Relaxed structures from a DFT study of Cr on Rh's site at the 1/2⟨110⟩ edge dislocation in Rh (Fm-3m)

They can include metastable forms and reference structures, such as a clean host or a free molecule. Learned potentials proposed many of the starting structures, and made any amorphous part.

The defect in the dipole's cell (CrRh743), relaxed in PBEsol with the first 504 atoms held:
744
Lattice="41.6992 0 0 0.0692 26.1953 2.3156 0 0 9.2623" pbc="T T T"
Rh 16.78 1.034 0.742
Rh 36.153 1.019 0.745
Rh 14 1.176 0.719
Rh 38.925 1.153 0.724
Rh 0.006 1.285 0.7
Rh 11.214 1.309 0.691
Rh 2.791 1.379 0.671
Rh 5.601 1.407 0.656
Rh 8.422 1.389 0.664
Rh 22.491 7.32 0.716
Rh 25.157 7.276 0.715
Rh 27.825 7.275 0.715
Rh 30.493 7.317 0.715
Rh 19.832 7.403 0.717
Rh 33.156 7.396 0.716
Rh 17.188 7.516 0.725
Rh 35.806 7.503 0.72
Rh 38.43 7.634 0.739
Rh 19.55 0.901 0.766
Rh 33.389 0.894 0.767
Rh 14.578 7.658 0.751
Rh 12.017 7.824 0.811
Rh 41.007 7.792 0.788
Rh 1.848 7.905 0.868
Rh 4.384 7.889 0.949
Rh 9.481 7.899 0.9
Rh 6.939 7.875 0.963
Rh 7.033 3.547 1.344
Rh 12.718 3.399 1.441
Rh 1.308 3.503 1.411
Rh 9.903 3.521 1.391
Rh 4.162 3.551 1.354
Rh 23.738 2.932 1.529
Rh 26.478 2.904 1.532
Rh 29.216 2.93 1.529
Rh 20.998 3.008 1.517
Rh 31.953 3.004 1.519
Rh 18.252 3.119 1.499
Rh 34.696 3.109 1.502
Rh 37.447 3.234 1.481
Rh 15.493 3.253 1.474
Rh 40.213 3.371 1.452
Rh 18.597 9.649 1.496
Rh 34.407 9.638 1.492
Rh 15.987 9.783 1.515
Rh 37.022 9.764 1.509
Rh 13.395 9.936 1.548
Rh 39.62 9.91 1.537
Rh 0.509 10.043 1.577
Rh 3.093 10.103 1.615
Rh 5.663 10.103 1.632
Rh 8.229 10.099 1.623
Rh 10.809 10.058 1.59
Rh 13.569 16.535 1.557
Rh 39.457 16.518 1.558
Rh 0.388 16.619 1.567
Rh 10.941 16.633 1.568
Rh 3.026 16.684 1.574
Rh 5.665 16.708 1.577
Rh 8.304 16.691 1.575
Rh 5.607 5.671 1.94
Rh 2.731 5.662 2.002
Rh 8.459 5.662 1.965
Rh 11.401 5.601 2.108
Rh 16.992 5.339 2.244
Rh 35.967 5.327 2.25
Rh 14.24 5.472 2.208
Rh 38.702 5.452 2.223
Rh 41.498 5.583 2.156
Rh 7.062 25.436 2.25
Rh 22.426 5.138 2.272
Rh 25.132 5.09 2.277
Rh 27.836 5.09 2.277
Rh 30.541 5.136 2.273
Rh 19.714 5.225 2.262
Rh 33.25 5.219 2.264
Rh 17.351 11.916 2.278
Rh 35.662 11.901 2.276
Rh 38.263 12.043 2.299
Rh 14.754 12.065 2.305
Rh 12.157 12.201 2.336
Rh 40.862 12.181 2.328
Rh 14.976 18.669 2.328
Rh 38.056 18.652 2.33
Rh 1.667 18.846 2.336
Rh 12.33 18.779 2.334
Rh 40.704 18.763 2.335
Rh 4.334 18.893 2.336
Rh 7.002 18.897 2.336
Rh 9.669 18.858 2.336
Rh 34.92 25 2.33
Rh 37.693 25.135 2.309
Rh 15.367 25.154 2.306
Rh 12.598 25.284 2.283
Rh 40.458 25.262 2.287
Rh 1.52 25.368 2.266
Rh 4.286 25.429 2.251
Rh 9.834 25.385 2.261
Rh 1.765 12.274 2.36
Rh 4.365 12.309 2.383
Rh 6.959 12.308 2.386
Rh 9.555 12.281 2.368
Rh 15.391 1.105 3.046
Rh 37.538 1.086 3.05
Rh 12.607 1.247 3.021
Rh 40.314 1.221 3.028
Rh 1.398 1.339 3
Rh 4.191 1.401 2.976
Rh 7.014 1.404 2.972
Rh 9.82 1.358 2.991
Rh 23.824 7.293 3.031
Rh 26.491 7.27 3.03
Rh 29.16 7.291 3.031
Rh 21.16 7.357 3.032
Rh 31.826 7.352 3.031
Rh 34.484 7.447 3.033
Rh 18.507 7.456 3.035
Rh 15.878 7.583 3.05
Rh 37.122 7.566 3.042
Rh 18.166 0.966 3.069
Rh 34.77 0.955 3.071
Rh 13.291 7.742 3.093
Rh 39.725 7.71 3.074
Rh 0.58 7.864 3.14
Rh 16.117 14.2 3.079
Rh 36.904 14.182 3.078
Rh 13.514 14.338 3.102
Rh 39.507 14.319 3.099
Rh 0.423 14.427 3.116
Rh 10.9 14.44 3.12
Rh 3.044 14.491 3.131
Rh 5.663 14.512 3.139
Rh 8.281 14.496 3.134
Rh 13.798 20.905 3.111
Rh 39.245 20.887 3.111
Rh 0.26 20.987 3.099
Rh 11.084 21.003 3.098
Rh 2.967 21.057 3.092
Rh 5.671 21.086 3.089
Rh 8.376 21.067 3.091
Rh 3.115 7.908 3.229
Rh 10.748 7.88 3.169
Rh 5.66 7.875 3.282
Rh 8.213 7.888 3.255
Rh 2.727 3.541 3.696
Rh 5.598 3.55 3.658
Rh 8.47 3.543 3.677
Rh 11.318 3.47 3.736
Rh 25.108 2.911 3.847
Rh 27.847 2.91 3.847
Rh 22.369 2.965 3.84
Rh 30.584 2.962 3.841
Rh 19.627 3.06 3.824
Rh 33.324 3.054 3.827
Rh 16.875 3.184 3.803
Rh 36.07 3.17 3.808
Rh 14.108 3.325 3.774
Rh 38.828 3.302 3.783
Rh 41.604 3.441 3.75
Rh 19.909 9.594 3.805
Rh 33.093 9.586 3.803
Rh 17.29 9.713 3.82
Rh 35.717 9.698 3.815
Rh 38.323 9.835 3.837
Rh 14.689 9.859 3.846
Rh 1.567 23.199 3.843
Rh 9.782 23.215 3.841
Rh 4.304 23.256 3.836
Rh 7.043 23.263 3.835
Rh 12.102 10.006 3.884
Rh 40.914 9.983 3.872
Rh 1.802 10.084 3.913
Rh 4.38 10.106 3.942
Rh 6.945 10.101 3.946
Rh 9.517 10.087 3.924
Rh 14.877 16.474 3.865
Rh 38.149 16.457 3.866
Rh 12.256 16.589 3.879
Rh 40.77 16.573 3.879
Rh 1.706 16.656 3.886
Rh 4.346 16.701 3.892
Rh 6.985 16.704 3.892
Rh 9.623 16.667 3.887
Rh 15.274 23.003 3.876
Rh 37.778 22.985 3.877
Rh 12.524 23.124 3.856
Rh 40.526 23.104 3.858
Rh 9.921 5.642 4.338
Rh 4.181 5.672 4.271
Rh 7.027 5.668 4.258
Rh 1.252 5.631 4.398
Rh 15.623 5.404 4.545
Rh 12.839 5.542 4.488
Rh 40.089 5.519 4.515
Rh 23.779 5.109 4.591
Rh 26.484 5.084 4.593
Rh 29.188 5.107 4.591
Rh 21.071 5.178 4.583
Rh 31.895 5.173 4.585
Rh 18.355 5.279 4.57
Rh 34.607 5.27 4.573
Rh 37.33 5.388 4.554
Rh 16.052 11.989 4.606
Rh 36.964 11.971 4.602
Rh 13.456 12.138 4.636
Rh 39.562 12.115 4.629
Rh 13.655 18.728 4.648
Rh 39.378 18.711 4.65
Rh 16.755 25.083 4.633
Rh 36.308 25.068 4.635
Rh 13.981 25.221 4.61
Rh 39.076 25.2 4.614
Rh 0.14 25.319 4.592
Rh 11.216 25.34 4.587
Rh 2.901 25.405 4.573
Rh 5.673 25.44 4.565
Rh 8.449 25.417 4.569
Rh 0.464 12.235 4.659
Rh 10.856 12.248 4.668
Rh 3.066 12.298 4.689
Rh 5.662 12.311 4.703
Rh 8.256 12.3 4.695
Rh 0.334 18.808 4.651
Rh 11.001 18.823 4.651
Rh 3 18.874 4.652
Rh 5.669 18.9 4.652
Rh 8.336 18.883 4.652
Rh 0.006 1.285 5.331
Rh 11.214 1.309 5.322
Rh 2.791 1.379 5.302
Rh 5.601 1.407 5.287
Rh 8.422 1.389 5.295
Rh 22.491 7.32 5.347
Rh 25.157 7.276 5.346
Rh 27.825 7.275 5.346
Rh 30.493 7.317 5.347
Rh 19.832 7.403 5.348
Rh 33.156 7.396 5.347
Rh 19.55 0.901 5.397
Rh 33.389 0.894 5.398
Rh 16.78 1.034 5.373
Rh 36.153 1.019 5.376
Rh 14 1.176 5.35
Rh 38.925 1.153 5.355
Rh 17.188 7.516 5.356
Rh 35.806 7.503 5.351
Rh 38.43 7.634 5.37
Rh 14.578 7.658 5.382
Rh 12.017 7.824 5.443
Rh 41.007 7.792 5.419
Rh 14.817 14.272 5.407
Rh 38.204 14.253 5.405
Rh 12.208 14.394 5.427
Rh 40.813 14.378 5.423
Rh 1.733 14.465 5.44
Rh 9.59 14.474 5.443
Rh 15.16 20.847 5.436
Rh 37.885 20.829 5.435
Rh 40.603 20.94 5.42
Rh 1.614 21.026 5.41
Rh 9.729 21.04 5.409
Rh 12.44 20.958 5.419
Rh 4.32 21.077 5.406
Rh 7.023 21.083 5.405
Rh 1.848 7.905 5.5
Rh 9.481 7.899 5.531
Rh 4.354 14.506 5.452
Rh 6.972 14.509 5.454
Rh 4.384 7.889 5.58
Rh 6.939 7.875 5.594
Rh 1.308 3.503 6.042
Rh 7.033 3.547 5.975
Rh 9.903 3.521 6.022
Rh 4.162 3.551 5.985
Rh 20.998 3.008 6.148
Rh 18.252 3.119 6.13
Rh 34.696 3.109 6.133
Rh 37.447 3.234 6.112
Rh 15.493 3.252 6.105
Rh 12.718 3.399 6.072
Rh 40.213 3.371 6.083
Rh 18.597 9.649 6.127
Rh 34.407 9.638 6.123
Rh 15.987 9.783 6.147
Rh 37.022 9.764 6.14
Rh 5.673 23.266 6.15
Rh 23.738 2.932 6.16
Rh 26.478 2.904 6.163
Rh 29.216 2.93 6.161
Rh 31.953 3.004 6.15
Rh 13.395 9.936 6.179
Rh 39.62 9.91 6.169
Rh 0.509 10.043 6.208
Rh 3.093 10.103 6.246
Rh 10.809 10.058 6.221
Rh 13.569 16.535 6.188
Rh 39.457 16.518 6.189
Rh 0.388 16.619 6.198
Rh 10.941 16.633 6.199
Rh 3.026 16.684 6.205
Rh 5.665 16.708 6.208
Rh 8.304 16.691 6.206
Rh 16.654 22.935 6.205
Rh 36.4 22.92 6.205
Rh 39.153 23.047 6.183
Rh 13.897 23.066 6.181
Rh 0.198 23.155 6.166
Rh 2.935 23.233 6.154
Rh 8.413 23.245 6.153
Rh 11.152 23.174 6.163
Rh 5.663 10.103 6.263
Rh 8.229 10.099 6.254
Rh 2.731 5.662 6.633
Rh 5.607 5.671 6.571
Rh 8.459 5.662 6.597
Rh 11.401 5.601 6.739
Rh 14.24 5.472 6.839
Rh 41.498 5.583 6.787
Rh 22.426 5.138 6.903
Rh 25.132 5.09 6.908
Rh 27.836 5.09 6.908
Rh 30.541 5.136 6.904
Rh 19.714 5.225 6.893
Rh 33.25 5.219 6.895
Rh 16.992 5.339 6.875
Rh 35.967 5.327 6.881
Rh 38.702 5.452 6.854
Rh 17.351 11.916 6.909
Rh 35.662 11.901 6.907
Rh 38.263 12.043 6.93
Rh 14.754 12.065 6.936
Rh 37.693 25.135 6.94
Rh 15.367 25.154 6.937
Rh 12.598 25.284 6.914
Rh 40.458 25.262 6.919
Rh 1.52 25.368 6.897
Rh 4.286 25.429 6.883
Rh 7.062 25.436 6.881
Rh 9.834 25.385 6.892
Rh 12.157 12.201 6.967
Rh 40.862 12.181 6.959
Rh 1.765 12.274 6.991
Rh 4.365 12.309 7.014
Rh 6.959 12.308 7.017
Rh 9.555 12.281 6.999
Rh 14.976 18.669 6.959
Rh 38.056 18.652 6.961
Rh 1.667 18.846 6.967
Rh 12.33 18.779 6.965
Rh 40.704 18.763 6.967
Rh 4.334 18.893 6.967
Rh 7.002 18.897 6.967
Rh 9.669 18.858 6.967
Rh 34.92 25 6.961
Rh 1.398 1.339 7.631
Rh 4.191 1.401 7.607
Rh 7.014 1.404 7.603
Rh 9.82 1.358 7.622
Rh 18.166 0.966 7.7
Rh 34.77 0.955 7.702
Rh 15.391 1.105 7.677
Rh 37.538 1.086 7.681
Rh 12.607 1.247 7.652
Rh 40.314 1.221 7.659
Rh 23.824 7.293 7.662
Rh 26.491 7.27 7.661
Rh 29.16 7.291 7.662
Rh 21.16 7.357 7.663
Rh 31.826 7.352 7.662
Rh 34.484 7.447 7.663
Rh 18.507 7.456 7.666
Rh 15.878 7.583 7.681
Rh 37.122 7.566 7.673
Rh 13.291 7.742 7.723
Rh 39.725 7.71 7.705
Rh 16.117 14.2 7.711
Rh 36.904 14.182 7.709
Rh 13.514 14.338 7.733
Rh 39.507 14.319 7.73
Rh 0.423 14.427 7.747
Rh 13.798 20.905 7.742
Rh 39.245 20.887 7.742
Rh 0.26 20.987 7.73
Rh 11.084 21.003 7.729
Rh 2.967 21.057 7.723
Rh 5.671 21.086 7.721
Rh 8.376 21.067 7.722
Rh 0.58 7.864 7.771
Rh 10.748 7.88 7.8
Rh 10.9 14.44 7.751
Rh 3.044 14.491 7.762
Rh 5.663 14.512 7.77
Rh 8.281 14.496 7.765
Rh 3.115 7.909 7.86
Rh 5.66 7.875 7.913
Rh 8.213 7.888 7.885
Rh 2.727 3.541 8.327
Rh 5.598 3.55 8.288
Rh 8.47 3.543 8.308
Rh 16.874 3.183 8.434
Rh 36.07 3.17 8.439
Rh 14.108 3.325 8.405
Rh 38.828 3.302 8.414
Rh 41.604 3.441 8.381
Rh 11.318 3.469 8.366
Rh 19.909 9.594 8.436
Rh 33.093 9.586 8.434
Rh 35.717 9.698 8.446
Rh 25.108 2.911 8.478
Rh 27.847 2.91 8.478
Rh 22.369 2.965 8.471
Rh 30.584 2.962 8.472
Rh 19.627 3.06 8.455
Rh 33.324 3.054 8.457
Rh 17.29 9.713 8.451
Rh 38.323 9.835 8.468
Rh 14.689 9.859 8.477
Rh 12.102 10.006 8.515
Rh 40.914 9.983 8.503
Rh 1.802 10.084 8.544
Rh 14.877 16.474 8.496
Rh 38.149 16.457 8.497
Rh 12.256 16.589 8.51
Rh 40.77 16.573 8.51
Rh 1.706 16.656 8.517
Rh 4.346 16.701 8.523
Rh 6.985 16.704 8.523
Rh 9.623 16.667 8.518
Rh 15.274 23.003 8.507
Rh 37.778 22.985 8.508
Rh 12.524 23.124 8.487
Rh 40.526 23.104 8.489
Rh 1.567 23.199 8.474
Rh 9.782 23.215 8.472
Rh 4.304 23.256 8.467
Rh 7.043 23.263 8.466
Rh 4.38 10.106 8.573
Rh 6.945 10.101 8.577
Rh 9.517 10.087 8.555
Rh 4.181 5.672 8.902
Rh 7.027 5.668 8.889
Rh 1.251 5.631 9.029
Rh 9.921 5.642 8.969
Rh 12.839 5.542 9.119
Rh 40.089 5.519 9.145
Rh 23.779 5.109 9.221
Rh 26.484 5.084 9.224
Rh 29.188 5.107 9.222
Rh 21.071 5.178 9.214
Rh 31.895 5.173 9.216
Rh 18.355 5.279 9.201
Rh 34.607 5.27 9.204
Rh 15.623 5.404 9.176
Rh 37.33 5.388 9.185
Rh 16.052 11.989 9.237
Rh 36.964 11.971 9.233
Rh 13.981 25.221 9.241
Rh 39.076 25.2 9.245
Rh 0.14 25.319 9.223
Rh 11.216 25.34 9.218
Rh 2.901 25.405 9.204
Rh 5.673 25.44 9.196
Rh 8.449 25.417 9.2
Rh 13.456 12.138 9.266
Rh 39.562 12.115 9.259
Rh 0.464 12.235 9.29
Rh 10.856 12.248 9.299
Rh 3.066 12.298 9.32
Rh 5.662 12.311 9.334
Rh 8.256 12.3 9.326
Rh 13.655 18.728 9.279
Rh 39.378 18.711 9.28
Rh 0.334 18.808 9.282
Rh 11.001 18.823 9.282
Rh 3 18.874 9.282
Rh 5.669 18.9 9.283
Rh 8.336 18.883 9.282
Rh 16.755 25.083 9.264
Rh 36.308 25.068 9.266
Rh 14.817 14.272 10.038
Rh 38.204 14.253 10.035
Rh 1.614 21.026 10.041
Rh 9.729 21.04 10.04
Rh 12.44 20.958 10.05
Rh 4.32 21.078 10.036
Rh 7.023 21.083 10.036
Rh 12.208 14.394 10.057
Rh 40.813 14.378 10.054
Rh 1.733 14.465 10.071
Rh 4.354 14.506 10.083
Rh 6.972 14.509 10.085
Rh 9.59 14.474 10.074
Rh 15.16 20.847 10.066
Rh 37.885 20.829 10.066
Rh 40.603 20.94 10.051
Rh 16.654 22.935 10.836
Rh 36.4 22.92 10.836
Rh 39.153 23.047 10.813
Rh 13.897 23.066 10.812
Rh 0.198 23.155 10.796
Rh 2.935 23.233 10.785
Rh 8.413 23.245 10.784
Rh 11.152 23.174 10.794
Rh 5.673 23.266 10.781
Rh 25.086 0.736 0.801
Rh 27.86 0.735 0.801
Rh 22.317 0.793 0.787
Rh 30.626 0.79 0.787
Rh 23.946 16.074 1.429
Rh 29.075 16.067 1.431
Rh 21.224 9.548 1.484
Rh 23.86 9.484 1.477
Rh 26.498 9.464 1.473
Rh 29.138 9.481 1.476
Rh 31.776 9.542 1.483
Rh 21.365 16.127 1.464
Rh 31.658 16.119 1.467
Rh 34.247 16.244 1.51
Rh 18.777 16.254 1.508
Rh 16.182 16.406 1.539
Rh 36.844 16.39 1.54
Rh 25.246 18.3 2.061
Rh 27.781 18.291 2.067
Rh 22.576 11.705 2.24
Rh 25.195 11.666 2.228
Rh 27.812 11.663 2.228
Rh 30.432 11.699 2.24
Rh 22.703 18.271 2.164
Rh 30.321 18.26 2.173
Rh 19.959 11.79 2.258
Rh 33.052 11.78 2.257
Rh 20.162 18.367 2.25
Rh 32.863 18.361 2.256
Rh 17.593 18.532 2.306
Rh 35.436 18.519 2.31
Rh 18.146 25.012 2.329
Rh 23.722 24.783 2.384
Rh 26.54 24.758 2.394
Rh 29.353 24.781 2.382
Rh 20.931 24.875 2.356
Rh 32.139 24.871 2.355
Rh 21.313 13.933 3.017
Rh 23.915 13.876 2.988
Rh 26.507 13.856 2.981
Rh 29.1 13.871 2.989
Rh 31.704 13.925 3.018
Rh 34.305 14.04 3.05
Rh 26.473 0.73 3.118
Rh 20.933 0.842 3.093
Rh 23.699 0.759 3.112
Rh 29.246 0.757 3.111
Rh 32.008 0.838 3.093
Rh 18.714 14.051 3.05
Rh 16.527 20.783 3.132
Rh 36.52 20.767 3.131
Rh 19.303 20.646 3.183
Rh 33.753 20.636 3.176
Rh 22.202 20.535 3.324
Rh 30.872 20.528 3.306
Rh 25.112 20.494 3.417
Rh 27.954 20.49 3.412
Rh 25.229 16.075 3.732
Rh 27.791 16.071 3.733
Rh 22.541 9.51 3.796
Rh 25.179 9.468 3.789
Rh 27.818 9.466 3.789
Rh 30.458 9.506 3.795
Rh 22.656 16.091 3.761
Rh 30.366 16.083 3.764
Rh 20.07 16.181 3.803
Rh 32.953 16.173 3.806
Rh 17.481 16.331 3.84
Rh 35.544 16.318 3.842
Rh 20.826 22.717 3.941
Rh 32.238 22.713 3.938
Rh 18.038 22.864 3.903
Rh 35.019 22.852 3.903
Rh 23.67 22.626 3.997
Rh 26.537 22.616 4.02
Rh 29.403 22.621 3.991
Rh 23.959 18.281 4.439
Rh 26.513 18.293 4.399
Rh 29.065 18.269 4.448
Rh 23.885 11.679 4.549
Rh 26.503 11.658 4.543
Rh 29.122 11.675 4.549
Rh 21.429 18.301 4.526
Rh 31.595 18.294 4.534
Rh 21.266 11.741 4.564
Rh 31.743 11.734 4.564
Rh 18.653 11.849 4.583
Rh 34.359 11.837 4.581
Rh 34.145 18.442 4.603
Rh 18.882 18.45 4.598
Rh 16.289 18.604 4.635
Rh 36.743 18.589 4.638
Rh 22.327 24.821 4.687
Rh 25.128 24.767 4.707
Rh 27.95 24.765 4.706
Rh 30.746 24.818 4.685
Rh 19.539 24.941 4.657
Rh 33.53 24.933 4.657
Rh 22.613 13.898 5.316
Rh 25.21 13.863 5.297
Rh 27.804 13.86 5.298
Rh 30.402 13.891 5.318
Rh 20.013 13.985 5.35
Rh 25.085 0.738 5.432
Rh 27.861 0.737 5.432
Rh 22.316 0.795 5.418
Rh 30.627 0.792 5.418
Rh 33.005 13.976 5.35
Rh 17.416 14.125 5.381
Rh 35.604 14.111 5.38
Rh 32.334 20.575 5.542
Rh 17.906 20.716 5.468
Rh 35.145 20.702 5.464
Rh 20.731 20.583 5.556
Rh 23.686 20.509 5.714
Rh 26.532 20.491 5.742
Rh 29.385 20.503 5.703
Rh 26.51 16.062 6.042
Rh 23.86 9.484 6.108
Rh 26.498 9.464 6.103
Rh 29.138 9.482 6.108
Rh 31.775 9.544 6.115
Rh 21.225 9.551 6.117
Rh 21.366 16.126 6.1
Rh 23.945 16.073 6.063
Rh 29.076 16.066 6.065
Rh 31.657 16.118 6.102
Rh 34.247 16.244 6.141
Rh 18.778 16.254 6.139
Rh 16.182 16.406 6.17
Rh 36.844 16.39 6.171
Rh 19.427 22.79 6.236
Rh 33.632 22.782 6.234
Rh 25.11 22.62 6.335
Rh 27.964 22.616 6.333
Rh 22.241 22.658 6.284
Rh 30.827 22.654 6.278
Rh 22.704 18.275 6.797
Rh 25.251 18.274 6.754
Rh 27.774 18.266 6.76
Rh 30.32 18.265 6.806
Rh 22.576 11.706 6.872
Rh 25.195 11.665 6.86
Rh 27.811 11.663 6.861
Rh 30.432 11.7 6.873
Rh 19.958 11.79 6.889
Rh 33.052 11.781 6.888
Rh 20.163 18.367 6.881
Rh 32.862 18.361 6.887
Rh 17.594 18.532 6.936
Rh 35.436 18.519 6.939
Rh 23.724 24.785 7.015
Rh 26.539 24.763 7.026
Rh 29.351 24.783 7.013
Rh 20.933 24.875 6.987
Rh 32.138 24.87 6.986
Rh 18.146 25.012 6.96
Rh 21.313 13.935 7.649
Rh 23.91 13.868 7.618
Rh 26.507 13.872 7.611
Rh 29.105 13.862 7.619
Rh 31.704 13.927 7.65
Rh 26.473 0.729 7.749
Rh 20.934 0.842 7.723
Rh 23.7 0.759 7.743
Rh 29.245 0.756 7.742
Rh 32.008 0.837 7.724
Rh 34.305 14.04 7.681
Rh 18.714 14.051 7.681
Rh 19.303 20.646 7.814
Rh 33.753 20.636 7.807
Rh 16.527 20.784 7.764
Rh 36.52 20.767 7.762
Rh 30.868 20.532 7.936
Rh 22.208 20.539 7.954
Rh 25.13 20.474 8.061
Rh 27.935 20.471 8.056
Rh 22.542 9.511 8.427
Rh 25.179 9.47 8.421
Rh 27.817 9.468 8.421
Rh 30.457 9.507 8.427
Rh 22.663 16.093 8.393
Rh 25.244 16.104 8.372
Rh 27.776 16.098 8.373
Rh 30.359 16.084 8.395
Rh 20.073 16.183 8.434
Rh 32.95 16.174 8.437
Rh 17.482 16.332 8.472
Rh 35.543 16.318 8.473
Rh 18.039 22.864 8.535
Rh 35.018 22.852 8.534
Rh 23.676 22.627 8.634
Rh 29.397 22.621 8.628
Rh 20.826 22.717 8.57
Rh 32.237 22.713 8.567
Rh 26.536 22.619 8.655
Cr 26.514 18.336 9.017
Rh 24.011 18.277 9.067
Rh 29.013 18.265 9.074
Rh 21.267 11.742 9.196
Rh 23.887 11.681 9.181
Rh 26.503 11.666 9.174
Rh 29.121 11.677 9.182
Rh 31.743 11.735 9.196
Rh 18.654 11.849 9.214
Rh 34.359 11.837 9.213
Rh 21.436 18.306 9.159
Rh 31.588 18.299 9.167
Rh 34.138 18.442 9.234
Rh 18.889 18.45 9.229
Rh 16.295 18.605 9.266
Rh 36.737 18.589 9.269
Rh 22.325 24.823 9.318
Rh 25.127 24.767 9.339
Rh 27.95 24.765 9.338
Rh 30.748 24.82 9.316
Rh 19.539 24.941 9.288
Rh 33.53 24.933 9.288
Rh 22.615 13.899 9.947
Rh 25.213 13.875 9.927
Rh 27.801 13.871 9.927
Rh 30.4 13.892 9.948
Rh 20.013 13.986 9.981
Rh 33.005 13.977 9.981
Rh 17.416 14.125 10.012
Rh 35.604 14.111 10.011
Rh 17.906 20.716 10.099
Rh 35.145 20.702 10.095
Rh 20.726 20.584 10.185
Rh 32.337 20.576 10.171
Rh 23.66 20.509 10.334
Rh 29.411 20.502 10.322
Rh 26.531 20.443 10.364
Rh 26.51 16.109 10.658
Rh 22.234 22.659 10.913
Rh 30.833 22.655 10.908
Rh 19.427 22.791 10.867
Rh 33.633 22.783 10.865
Rh 25.107 22.613 10.958
Rh 27.968 22.608 10.955
